Relaxed structures from a DFT study of an O vacancy near the interface of orthorhombic Hf0.5Zr0.5O2(100) on amorphous Al2O3

They can include metastable forms and reference structures, such as a clean host or a free molecule. Learned potentials proposed many of the starting structures, and made any amorphous part.

A periodic cell (Al54Hf25O180Zr25, charge -2), relaxed in r2SCAN:
284
Lattice="11.3069 0 0 0.0483 11.343 0 0 0 24.4208" pbc="T T T"
O 7.104 3.959 0.025
O 6.185 1.597 0.074
O 1.371 3.401 0.149
O 3.608 8.176 0.117
O 7.528 8.673 0.108
O 4.474 10.773 0.093
O 4.683 4.48 0.211
O 8.616 6.111 0.16
O 10.075 10.063 0.384
O 8.98 2.176 0.504
O 11.123 6.44 0.506
O 1.808 10.982 0.507
Zr 6.412 11.111 0.947
Zr 1.904 1.647 1.132
Zr 4.136 6.388 1.057
Zr 8.855 4.25 1.151
Zr 11.097 8.302 1.237
Hf 1.072 5.066 1.417
Hf 9.867 0.614 1.546
Hf 5.535 3.05 1.454
Hf 7.545 7.214 1.509
Hf 3.249 9.736 1.466
O 3.781 1.833 1.777
O 8.159 10.948 1.949
O 10.647 4.043 2.056
O 1.545 8.607 2.061
O 5.921 6.168 2.22
O 9.434 7.925 2.418
O 0.408 1.145 2.484
O 2.789 5.65 2.526
O 5.089 10.221 2.465
O 7.301 3.42 2.55
O 6.058 1.228 2.687
O 3.862 8.01 2.731
O 1.625 3.408 2.775
O 8.361 5.677 2.797
O 10.562 10.284 2.858
O 0.364 6.426 3.081
O 7.088 8.545 3.1
O 2.638 10.961 3.101
O 9.386 1.77 3.204
O 4.865 3.947 3.204
Zr 4.345 0.661 3.728
Zr 8.795 9.673 3.72
Zr 11.138 2.909 3.786
Zr 2.108 7.45 3.799
Zr 6.579 5.149 3.878
Hf 7.553 1.864 4.076
Hf 3.065 4.105 4.12
Hf 9.875 6.389 4.083
Hf 5.325 8.677 4.097
Hf 0.797 10.918 4.097
O 3.163 2.042 4.602
O 9.989 4.357 4.641
O 0.935 8.88 4.634
O 7.704 11.138 4.601
O 5.43 6.635 4.689
O 0.135 1.3 5.115
O 2.402 5.847 5.131
O 9.207 8.119 5.093
O 4.679 10.417 5.108
O 6.929 3.554 5.18
O 5.795 1.332 5.356
O 1.306 3.574 5.404
O 8.086 5.861 5.386
O 3.551 8.153 5.376
O 10.36 10.394 5.423
O 8.83 2.047 5.811
O 4.346 4.32 5.826
O 11.123 6.587 5.799
O 6.62 8.873 5.797
O 2.081 11.107 5.808
Zr 1.946 1.81 6.421
Zr 8.73 4.112 6.431
Zr 4.223 6.398 6.426
Zr 10.998 8.662 6.418
Zr 6.502 10.94 6.403
Hf 9.969 0.643 6.725
Hf 0.958 5.171 6.739
Hf 7.761 7.456 6.74
Hf 5.491 2.902 6.759
Hf 3.252 9.733 6.75
O 3.783 1.748 7.266
O 10.571 4.015 7.273
O 6.077 6.289 7.251
O 1.534 8.598 7.277
O 8.319 10.839 7.277
O 0.44 1.148 7.715
O 2.732 5.69 7.722
O 7.251 3.454 7.767
O 9.53 7.972 7.766
O 5.048 10.237 7.768
O 6.155 1.185 8.021
O 8.441 5.711 8.001
O 3.899 7.992 7.998
O 10.654 10.241 8.023
O 1.59 3.432 8.054
O 0.364 6.321 8.446
O 9.377 1.794 8.463
O 4.88 4.013 8.479
O 7.168 8.555 8.464
O 2.657 10.852 8.455
Zr 6.622 5.176 9.04
Zr 2.119 7.427 9.025
Zr 4.401 0.617 9.073
Zr 11.081 2.901 9.062
Zr 8.845 9.781 9.114
Hf 0.821 10.873 9.308
Hf 3.082 4.047 9.382
Hf 9.88 6.436 9.372
Hf 5.387 8.638 9.415
Hf 7.6 1.832 9.477
O 5.379 6.579 9.824
O 3.149 2.007 9.898
O 0.927 8.845 9.914
O 10.035 4.406 9.958
O 7.706 11.184 9.954
O 0.188 1.256 10.273
O 2.399 5.778 10.261
O 6.97 3.599 10.383
O 9.277 8.161 10.436
O 4.621 10.35 10.406
O 8.055 5.915 10.565
O 3.52 8.088 10.649
O 10.32 10.483 10.636
O 5.676 1.386 10.716
O 1.292 3.54 10.738
O 6.685 8.892 11.078
O 8.896 2.067 11.151
O 4.318 4.3 11.184
O 11.117 6.638 11.189
O 2.063 10.982 11.162
Zr 1.845 1.618 11.542
Zr 4.133 6.339 11.63
Zr 8.638 4.203 11.686
Zr 11.07 8.803 11.68
Hf 0.846 5.122 11.921
Zr 6.343 10.843 11.891
Hf 7.875 7.46 11.976
Hf 3.407 9.655 12.022
Hf 9.94 0.611 12.227
Hf 5.368 2.819 12.157
O 5.956 6.73 12.391
O 10.491 4.157 12.627
O 3.438 1.999 12.72
O 2.423 5.956 12.778
O 1.484 8.514 12.835
O 8.499 10.674 12.774
O 0.352 1.652 12.96
O 7.053 3.677 12.965
O 8.459 5.794 13.13
O 9.663 8.129 13.139
O 11.166 10.389 13.119
O 6.399 1.308 13.236
O 3.905 7.807 13.398
O 9.333 2.033 13.826
O 7.348 8.276 13.836
Al 10.907 2.997 13.925
O 1.381 3.872 13.927
O 2.919 10.458 13.886
Al 5.657 7.671 13.974
O 4.409 3.798 14.13
Al 2.161 7.211 14.055
Al 8.656 9.506 14.127
Al 7.678 2.57 14.224
Al 2.904 2.878 14.174
Al 1.249 9.91 14.19
O 0.319 6.364 14.455
Al 6.39 0.181 14.728
Al 7.696 5.614 14.705
Al 10.145 7.302 14.704
O 5.953 6.027 14.834
Al 4.312 10.032 14.999
Al 4.48 5.133 15.216
O 1.633 8.423 15.311
O 8.017 4.019 15.379
Al 0.959 4.956 15.388
O 2.794 5.841 15.382
O 10.068 8.977 15.432
O 7.875 10.53 15.356
O 7.004 1.67 15.536
O 2.389 2.057 15.542
O 5.271 8.486 15.518
O 10.775 3.874 15.566
O 8.898 6.529 15.727
O 0.791 10.947 15.654
O 5.066 0.04 15.919
Al 1.704 0.862 16.507
O 3.272 9.958 16.523
Al 9.307 3.941 16.6
Al 11.04 9.908 16.591
O 4.453 4.835 16.966
Al 6.133 8.128 17.019
Al 2.265 8.647 16.952
Al 8.244 10.274 17.029
Al 7.318 1.919 17.187
O 1.178 5.202 17.212
O 9.079 2.294 17.263
O 6.638 6.431 17.45
O 7.877 8.587 17.366
Al 2.935 5.651 17.453
O 9.869 10.857 17.505
Al 4.371 11.007 17.512
Al 8.557 6.835 17.636
O 0.507 1.395 17.736
O 7.359 0.259 17.85
O 3.106 7.368 17.79
O 0.753 9.135 17.827
O 2.806 0.624 17.889
Al 5.96 4.81 17.905
O 5.359 9.395 17.947
O 6.461 3.161 17.958
O 8.949 5.03 17.967
Al 10.148 1.203 18.14
O 10.329 7.105 18.252
Al 0.219 5.812 18.583
O 5.063 0.254 19.054
Al 1.647 1.068 19.18
O 3.105 5.324 19.292
Al 0.048 8.3 19.299
Al 6.894 0.066 19.528
O 1.208 6.954 19.499
Al 4.986 9.208 19.621
O 10.829 4.685 19.749
O 5.853 4.924 19.671
O 7.978 6.779 19.727
O 10.165 2.031 19.755
O 1.652 2.821 19.757
Al 3.054 7.218 19.753
O 3.208 9.185 19.844
Al 9.023 5.106 19.937
O 4.978 7.465 19.886
O 0.528 11.166 19.986
O 9.836 8.871 20.135
O 8.706 0.102 20.177
Al 3.032 3.864 20.237
O 4.428 2.817 20.316
O 8.121 3.659 20.317
Al 6.3 6.445 20.332
O 6.776 1.604 20.407
Al 0.041 3.149 20.392
Al 6.264 3.353 20.436
O 6.396 9.972 20.393
O 2.751 0.534 20.536
Al 4.434 1.066 20.464
Al 8.575 1.92 20.653
Al 2.044 10.223 20.749
Al 10.24 10.566 20.668
O 0.828 8.91 20.973
Al 8.903 7.67 21.135
O 9.323 5.963 21.559
O 3.04 7.153 21.813
O 2.499 4.279 21.933
O 4.989 0.289 21.989
O 7.752 8.686 22.046
O 0.178 2.736 22.11
O 6.415 6.249 22.074
Al 6.308 10.291 22.13
O 6.194 3.525 22.259
O 8.712 2.056 22.42
O 0.465 6.333 22.44
Al 0.272 8.094 22.414
O 2.775 10.077 22.421
O 10.313 10.536 22.42
Al 2.124 5.885 22.645
O 5.294 8.883 22.582
Al 3.589 8.537 22.808
Al 1.758 2.966 22.901
O 9.869 7.962 22.904
Al 3.616 0.128 23.113
Al 6.595 7.768 23.113
Al 10.052 5.986 23.287
O 2.708 1.594 23.377
Al 7.244 2.5 23.359
Al 10.16 2.458 23.43
Al 6.033 4.979 23.392
Al 8.848 9.565 23.41
O 7.431 10.861 23.395
O 10.025 4.215 23.77
O 0.816 8.917 23.838
Al 0.247 10.661 23.826
O 11.131 1.085 24.227
O 5.909 6.677 24.328
O 2.412 5.829 24.375

A periodic cell (Al54Hf25O180Zr25, charge +2), relaxed in HSE06:
284
Lattice="11.3069 0 0 0.0483 11.343 0 0 0 24.4208" pbc="T T T"
O 6.206 1.578 0.124
O 7.093 3.959 0.1
O 3.609 8.169 0.114
O 7.5 8.681 0.1
O 4.473 10.761 0.097
O 1.373 3.389 0.186
O 4.685 4.483 0.243
O 8.613 6.108 0.165
O 10.054 10.076 0.378
O 8.929 2.18 0.459
O 11.12 6.456 0.519
O 1.795 10.989 0.518
Zr 6.4 11.087 0.939
Zr 1.9 1.632 1.14
Zr 8.858 4.26 1.146
Zr 4.134 6.375 1.05
Zr 11.084 8.319 1.213
Hf 1.063 5.064 1.419
Hf 9.849 0.619 1.541
Hf 5.529 3.033 1.472
Hf 7.536 7.217 1.492
Hf 3.228 9.725 1.456
O 3.765 1.819 1.821
O 8.142 10.955 1.964
O 10.632 4.042 2.079
O 1.517 8.605 2.068
O 5.91 6.201 2.242
O 9.435 7.929 2.414
O 0.394 1.148 2.49
O 2.782 5.648 2.527
O 5.066 10.217 2.47
O 7.293 3.417 2.587
O 6.038 1.219 2.73
O 3.836 8.005 2.733
O 1.61 3.404 2.797
O 8.351 5.675 2.79
O 10.544 10.295 2.853
O 0.367 6.409 3.101
O 7.086 8.555 3.099
O 2.63 10.956 3.112
O 9.376 1.776 3.204
O 4.869 3.96 3.221
Zr 4.326 0.639 3.715
Zr 8.78 9.666 3.683
Zr 11.125 2.9 3.769
Zr 6.577 5.132 3.849
Zr 2.094 7.43 3.772
Hf 7.541 1.854 4.079
Hf 3.06 4.093 4.108
Hf 9.866 6.38 4.059
Hf 5.311 8.656 4.069
Hf 0.784 10.909 4.08
O 3.184 2.032 4.643
O 0.944 8.875 4.645
O 7.718 11.122 4.631
O 10.002 4.354 4.671
O 5.443 6.623 4.712
O 0.144 1.294 5.126
O 2.408 5.836 5.128
O 9.207 8.115 5.083
O 4.683 10.398 5.118
O 6.923 3.551 5.207
O 5.812 1.303 5.413
O 1.303 3.558 5.409
O 8.086 5.845 5.377
O 3.545 8.133 5.375
O 10.367 10.386 5.422
O 8.843 2.056 5.821
O 11.122 6.593 5.801
O 6.614 8.871 5.802
O 2.083 11.107 5.831
O 4.335 4.306 5.85
Zr 1.946 1.799 6.387
Zr 8.733 4.1 6.396
Zr 4.224 6.371 6.387
Zr 11.002 8.645 6.363
Zr 6.513 10.896 6.371
Hf 9.977 0.637 6.694
Hf 0.945 5.16 6.699
Hf 7.758 7.434 6.696
Hf 3.252 9.71 6.71
Hf 5.486 2.89 6.756
O 3.769 1.736 7.322
O 10.565 4.016 7.303
O 6.072 6.299 7.267
O 1.521 8.618 7.293
O 8.315 10.851 7.296
O 0.445 1.131 7.735
O 2.714 5.681 7.713
O 7.263 3.431 7.793
O 9.522 7.973 7.757
O 5.037 10.227 7.798
O 1.595 3.402 8.049
O 8.436 5.701 7.987
O 3.887 7.972 7.982
O 10.657 10.219 8.004
O 6.112 1.19 8.125
O 0.366 6.316 8.447
O 9.399 1.792 8.475
O 4.897 4.048 8.479
O 7.176 8.565 8.46
O 2.689 10.84 8.511
Zr 4.356 0.598 9.043
Zr 11.083 2.891 9.021
Zr 6.623 5.184 9
Zr 2.091 7.425 8.97
Zr 8.889 9.718 9.019
Hf 3.071 4.098 9.304
Hf 9.872 6.405 9.343
Hf 5.368 8.626 9.34
Hf 0.804 10.859 9.277
Hf 7.616 1.877 9.434
O 5.4 6.61 9.826
O 0.94 8.851 9.934
O 7.791 11.182 9.933
O 3.311 2.063 9.974
O 10.042 4.374 9.983
O 2.43 5.802 10.24
O 0.215 1.24 10.309
O 6.955 3.605 10.395
O 9.276 8.137 10.425
O 8.077 5.867 10.548
O 3.507 8.144 10.604
O 4.759 10.365 10.553
O 10.335 10.454 10.619
O 1.336 3.546 10.709
O 5.855 1.325 10.945
O 6.701 8.874 11.064
O 8.932 2.048 11.153
O 4.341 4.371 11.164
O 11.128 6.642 11.189
O 2.097 10.999 11.178
Zr 1.909 1.664 11.488
Zr 8.664 4.135 11.647
Zr 4.141 6.41 11.575
Zr 11.049 8.775 11.637
Zr 6.67 10.805 11.639
Hf 0.874 5.132 11.901
Hf 7.873 7.372 11.963
Hf 3.302 9.628 12.013
Hf 5.284 2.935 12.089
Hf 10.101 0.653 12.168
O 5.951 6.68 12.39
O 10.509 4.158 12.628
O 3.481 2.008 12.727
O 2.443 6.062 12.719
O 8.5 10.76 12.749
O 1.552 8.593 12.769
O 0.477 1.685 12.927
O 7.094 3.194 12.949
O 8.306 5.654 13.112
O 9.644 8.083 13.127
O 11.175 10.376 13.094
O 4.01 7.964 13.295
O 5.717 10.891 13.409
O 7.313 8.339 13.743
O 9.521 1.978 13.866
Al 11.033 3.027 13.93
O 1.429 3.941 13.876
O 3.005 10.422 13.902
Al 5.69 7.62 13.974
O 4.431 3.813 14.104
Al 2.151 7.215 14.055
Al 8.697 9.496 14.078
Al 2.916 2.899 14.171
Al 1.262 9.951 14.196
Al 7.981 2.633 14.334
O 0.355 6.417 14.456
Al 10.183 7.341 14.736
Al 7.725 5.63 14.779
Al 6.375 0.035 14.936
O 5.965 6.023 14.856
Al 4.466 5.136 15.231
Al 4.138 9.938 15.206
O 6.998 1.614 15.309
O 2.813 5.888 15.288
O 1.707 8.466 15.277
O 7.84 10.419 15.346
O 8.139 4.027 15.399
Al 1.015 5.002 15.396
O 10.108 9.028 15.371
O 2.301 2.116 15.516
O 5.286 8.538 15.479
O 10.853 3.889 15.575
O 0.82 10.982 15.635
O 8.912 6.581 15.705
O 5.04 11.293 15.961
Al 1.628 0.954 16.538
Al 11.046 9.961 16.575
Al 9.41 3.899 16.672
O 3.199 9.925 16.681
Al 7.322 1.902 17.05
O 4.409 4.848 16.97
Al 2.204 8.584 17.006
Al 8.243 10.225 17.043
Al 6.112 8.12 17.05
O 9.075 2.229 17.234
O 1.214 5.249 17.212
O 6.63 6.414 17.431
O 7.856 8.559 17.376
O 9.836 10.838 17.458
Al 2.947 5.639 17.583
Al 4.304 11.018 17.606
O 7.284 0.248 17.725
O 6.454 3.186 17.666
Al 8.55 6.827 17.702
O 0.423 1.364 17.777
O 3.138 7.357 17.799
O 0.703 9.123 17.799
O 2.777 0.705 17.87
Al 5.945 4.793 17.886
O 9.01 5.027 17.965
O 5.352 9.399 17.972
Al 10.063 1.126 18.288
O 10.322 7.121 18.263
Al 0.223 5.844 18.589
O 5.056 0.328 19.047
Al 1.613 1.092 19.194
Al 11.334 8.316 19.308
O 3.118 5.335 19.366
Al 6.874 0.129 19.451
O 1.227 6.998 19.468
O 5.875 4.862 19.647
O 7.986 6.757 19.711
Al 5.029 9.177 19.663
O 10.193 2.155 19.778
O 1.675 2.846 19.764
O 10.863 4.745 19.782
Al 3.063 7.239 19.817
O 8.826 0.204 19.914
O 5.008 7.438 19.889
O 3.245 9.187 19.875
Al 9.054 5.124 19.971
O 0.515 11.172 19.977
O 9.814 8.888 20.136
O 8.11 3.708 20.333
Al 3.051 3.864 20.295
Al 6.311 6.389 20.335
O 6.83 1.632 20.366
O 4.449 2.825 20.399
Al 0.087 3.215 20.429
O 6.433 10.039 20.366
O 2.735 0.533 20.518
Al 4.408 1.074 20.487
Al 8.607 1.994 20.634
Al 6.276 3.358 20.563
Al 10.244 10.575 20.655
Al 2.048 10.227 20.755
O 0.811 8.928 20.965
Al 8.898 7.681 21.15
O 9.319 5.986 21.575
O 3.023 7.168 21.815
O 4.976 0.29 21.987
O 2.501 4.292 21.968
O 7.728 8.685 22.035
O 0.211 2.765 22.134
O 6.403 6.218 22.077
Al 6.298 10.303 22.118
O 6.255 3.491 22.347
O 8.746 2.048 22.399
Al 0.256 8.113 22.412
O 2.762 10.089 22.429
O 10.267 10.56 22.404
O 0.457 6.357 22.451
O 5.281 8.882 22.534
Al 2.112 5.901 22.661
Al 3.581 8.551 22.809
Al 1.779 2.979 22.94
O 9.854 7.983 22.905
Al 3.613 0.13 23.126
Al 6.572 7.761 23.096
Al 10.051 6 23.3
O 2.715 1.597 23.41
Al 10.181 2.471 23.414
Al 6.05 4.964 23.432
Al 8.823 9.57 23.404
O 7.412 10.863 23.392
Al 7.344 2.471 23.465
O 10.023 4.222 23.789
O 0.792 8.943 23.834
Al 0.216 10.679 23.817
O 11.115 1.095 24.24
O 5.912 6.673 24.333
O 2.408 5.827 24.387

A periodic cell (Al54Hf25O180Zr25, charge +1, net moment 1 μB), relaxed in HSE06:
284
Lattice="11.3069 0 0 0.0483 11.343 0 0 0 24.4208" pbc="T T T"
O 6.211 1.59 0.107
O 7.108 3.966 0.08
O 3.615 8.172 0.112
O 7.519 8.684 0.105
O 4.486 10.765 0.095
O 1.388 3.394 0.184
O 4.698 4.491 0.232
O 8.625 6.11 0.167
O 10.069 10.077 0.381
O 8.952 2.183 0.465
O 11.132 6.463 0.515
O 1.812 10.992 0.51
Zr 6.411 11.103 0.948
Zr 1.913 1.637 1.141
Zr 4.145 6.38 1.053
Zr 8.867 4.257 1.15
Zr 11.098 8.321 1.224
Hf 1.073 5.068 1.42
Hf 9.863 0.619 1.543
Hf 5.54 3.04 1.464
Hf 7.549 7.216 1.5
Hf 3.244 9.728 1.46
O 3.779 1.824 1.809
O 8.156 10.959 1.96
O 10.646 4.045 2.075
O 1.533 8.609 2.07
O 5.924 6.191 2.238
O 9.448 7.926 2.415
O 0.41 1.144 2.486
O 2.795 5.646 2.522
O 5.083 10.217 2.464
O 7.306 3.415 2.569
O 6.053 1.218 2.708
O 3.853 8.004 2.731
O 1.622 3.404 2.792
O 8.364 5.674 2.792
O 10.556 10.292 2.857
O 0.38 6.413 3.096
O 7.101 8.553 3.097
O 2.645 10.956 3.107
O 9.393 1.78 3.198
O 4.881 3.956 3.214
Zr 4.345 0.636 3.718
Zr 8.797 9.658 3.697
Zr 11.144 2.893 3.773
Zr 2.112 7.427 3.78
Zr 6.59 5.13 3.855
Hf 7.558 1.846 4.069
Hf 3.073 4.085 4.11
Hf 9.883 6.371 4.068
Hf 5.329 8.65 4.079
Hf 0.802 10.897 4.088
O 3.193 2.026 4.63
O 0.96 8.864 4.649
O 7.736 11.12 4.625
O 10.02 4.345 4.665
O 5.458 6.619 4.707
O 0.157 1.283 5.119
O 2.419 5.828 5.122
O 9.224 8.104 5.083
O 4.697 10.39 5.11
O 6.942 3.538 5.182
O 5.816 1.298 5.373
O 1.319 3.547 5.409
O 8.103 5.832 5.377
O 3.562 8.123 5.375
O 10.385 10.37 5.427
O 8.857 2.039 5.813
O 4.354 4.304 5.838
O 11.137 6.579 5.807
O 6.636 8.862 5.795
O 2.1 11.094 5.822
Zr 1.955 1.785 6.394
Zr 8.752 4.086 6.399
Zr 4.234 6.363 6.396
Zr 11.016 8.631 6.384
Zr 6.52 10.898 6.375
Hf 9.987 0.62 6.704
Hf 5.5 2.877 6.733
Hf 0.965 5.145 6.714
Hf 7.769 7.422 6.703
Hf 3.26 9.697 6.726
O 3.784 1.732 7.302
O 10.581 3.996 7.304
O 6.084 6.278 7.259
O 1.535 8.592 7.304
O 8.328 10.829 7.298
O 0.458 1.117 7.725
O 7.269 3.414 7.75
O 2.733 5.666 7.704
O 9.534 7.957 7.758
O 5.051 10.207 7.777
O 6.148 1.156 8.034
O 8.456 5.678 7.986
O 3.898 7.952 7.99
O 10.663 10.202 8.015
O 1.612 3.39 8.051
O 9.414 1.774 8.468
O 4.915 3.993 8.486
O 0.386 6.293 8.457
O 7.185 8.529 8.452
O 2.695 10.822 8.489
Zr 4.394 0.587 9.023
Zr 11.106 2.871 9.033
Zr 6.643 5.155 9.001
Zr 2.121 7.379 8.992
Zr 8.881 9.703 9.043
Hf 3.107 4.006 9.341
Hf 0.829 10.82 9.284
Hf 7.619 1.853 9.399
Hf 9.886 6.387 9.354
Hf 5.389 8.58 9.365
O 5.402 6.54 9.832
O 3.229 1.98 9.945
O 0.957 8.815 9.94
O 7.73 11.151 9.937
O 10.075 4.365 9.999
O 2.473 5.728 10.235
O 0.2 1.198 10.292
O 7.068 3.592 10.323
O 9.294 8.117 10.419
O 4.742 10.344 10.467
O 8.083 5.876 10.55
O 3.543 8.057 10.63
O 10.325 10.427 10.62
O 5.776 1.352 10.727
O 1.316 3.497 10.711
O 6.723 8.865 11.033
O 8.91 2.011 11.156
O 4.382 4.213 11.246
O 11.135 6.622 11.195
O 2.11 10.951 11.18
Zr 1.871 1.595 11.498
Zr 8.634 4.137 11.648
Zr 4.138 6.273 11.601
Zr 11.058 8.753 11.648
Zr 6.567 10.856 11.636
Hf 0.829 5.07 11.897
Hf 7.855 7.396 11.952
Hf 3.361 9.559 12.003
Hf 10.042 0.616 12.167
Hf 5.285 2.695 12.237
O 5.934 6.695 12.379
O 10.465 4.133 12.65
O 2.397 5.977 12.72
O 8.464 10.704 12.701
O 3.384 1.963 12.775
O 1.528 8.546 12.801
O 0.413 1.661 12.922
O 7.094 3.271 12.962
O 8.303 5.684 13.115
O 9.61 8.091 13.127
O 11.171 10.355 13.093
O 5.955 0.687 13.233
O 3.918 7.799 13.364
O 7.252 8.369 13.743
O 9.466 1.955 13.905
Al 10.987 2.994 13.944
O 1.372 3.923 13.882
O 3.02 10.376 13.903
Al 2.165 7.186 14.041
Al 5.639 7.601 13.959
Al 8.634 9.514 14.062
Al 2.851 2.893 14.19
O 4.404 3.739 14.175
Al 1.269 9.916 14.173
Al 7.948 2.671 14.362
O 0.324 6.423 14.491
Al 10.153 7.358 14.727
Al 7.711 5.648 14.77
O 5.944 6.002 14.85
Al 6.342 0.28 14.889
Al 4.458 5.101 15.243
Al 4.077 9.861 15.237
O 2.787 5.827 15.323
O 1.727 8.446 15.291
O 7.74 10.515 15.273
O 8.138 4.07 15.427
Al 0.977 4.993 15.4
O 10.039 9.056 15.368
O 6.985 1.768 15.468
O 2.229 2.136 15.544
O 5.239 8.496 15.486
O 10.829 3.875 15.592
O 0.821 10.959 15.622
O 8.883 6.611 15.713
O 5.007 11.262 15.858
Al 1.607 0.933 16.54
Al 11.006 9.978 16.555
Al 9.406 3.925 16.692
O 3.176 9.937 16.724
O 4.417 4.856 16.991
Al 6.104 8.136 17.037
Al 2.169 8.593 17.02
Al 8.192 10.279 16.965
Al 7.333 1.972 17.169
O 1.18 5.252 17.222
O 9.079 2.278 17.315
O 7.84 8.603 17.327
O 6.625 6.443 17.446
O 9.791 10.875 17.41
Al 2.923 5.646 17.542
Al 4.311 11.047 17.576
O 7.265 0.278 17.735
Al 8.543 6.86 17.681
O 0.412 1.328 17.792
O 6.446 3.216 17.844
O 3.117 7.365 17.795
O 0.663 9.147 17.793
O 2.789 0.739 17.859
Al 5.929 4.837 17.93
O 9.002 5.062 17.976
O 5.353 9.429 17.95
Al 10.051 1.119 18.318
O 10.308 7.143 18.268
Al 0.208 5.862 18.592
O 5.053 0.326 19.044
Al 1.618 1.103 19.191
O 3.1 5.349 19.346
Al 11.318 8.336 19.307
Al 6.88 0.128 19.456
O 1.213 7.021 19.465
Al 5.014 9.211 19.64
O 5.848 4.916 19.69
O 7.979 6.792 19.721
O 10.209 2.159 19.806
O 1.676 2.857 19.759
O 10.858 4.759 19.787
Al 3.056 7.248 19.796
O 8.845 0.217 19.898
O 5.001 7.473 19.882
O 3.23 9.202 19.859
Al 9.047 5.147 19.964
O 0.521 11.18 19.987
O 9.807 8.907 20.142
O 8.11 3.722 20.322
Al 3.055 3.879 20.279
O 6.84 1.632 20.372
O 4.451 2.832 20.377
Al 0.094 3.234 20.437
Al 6.307 6.439 20.354
O 6.431 10.041 20.364
O 2.738 0.543 20.514
Al 4.41 1.082 20.482
Al 6.277 3.373 20.524
Al 8.614 2.013 20.638
Al 10.253 10.585 20.665
Al 2.046 10.236 20.755
O 0.804 8.941 20.971
Al 8.898 7.696 21.157
O 9.317 5.997 21.575
O 3.024 7.177 21.808
O 4.981 0.294 21.981
O 2.511 4.3 21.959
O 7.731 8.706 22.041
O 0.223 2.777 22.14
O 6.413 6.247 22.09
Al 6.306 10.306 22.119
O 6.255 3.509 22.321
O 8.75 2.062 22.401
O 0.462 6.358 22.447
Al 0.262 8.114 22.414
O 2.77 10.095 22.424
O 10.268 10.574 22.412
O 5.287 8.89 22.544
Al 2.12 5.908 22.658
Al 3.586 8.555 22.809
Al 1.793 2.987 22.939
O 9.858 7.991 22.9
Al 3.622 0.133 23.128
Al 6.582 7.779 23.114
Al 10.056 6.003 23.302
O 2.729 1.604 23.402
Al 7.332 2.487 23.439
Al 10.19 2.475 23.421
Al 6.059 4.976 23.424
Al 8.832 9.58 23.411
O 7.418 10.87 23.393
O 10.033 4.228 23.787
O 0.801 8.944 23.833
Al 0.23 10.681 23.822
O 11.13 1.097 24.238
O 5.921 6.685 24.342
O 2.419 5.831 24.382
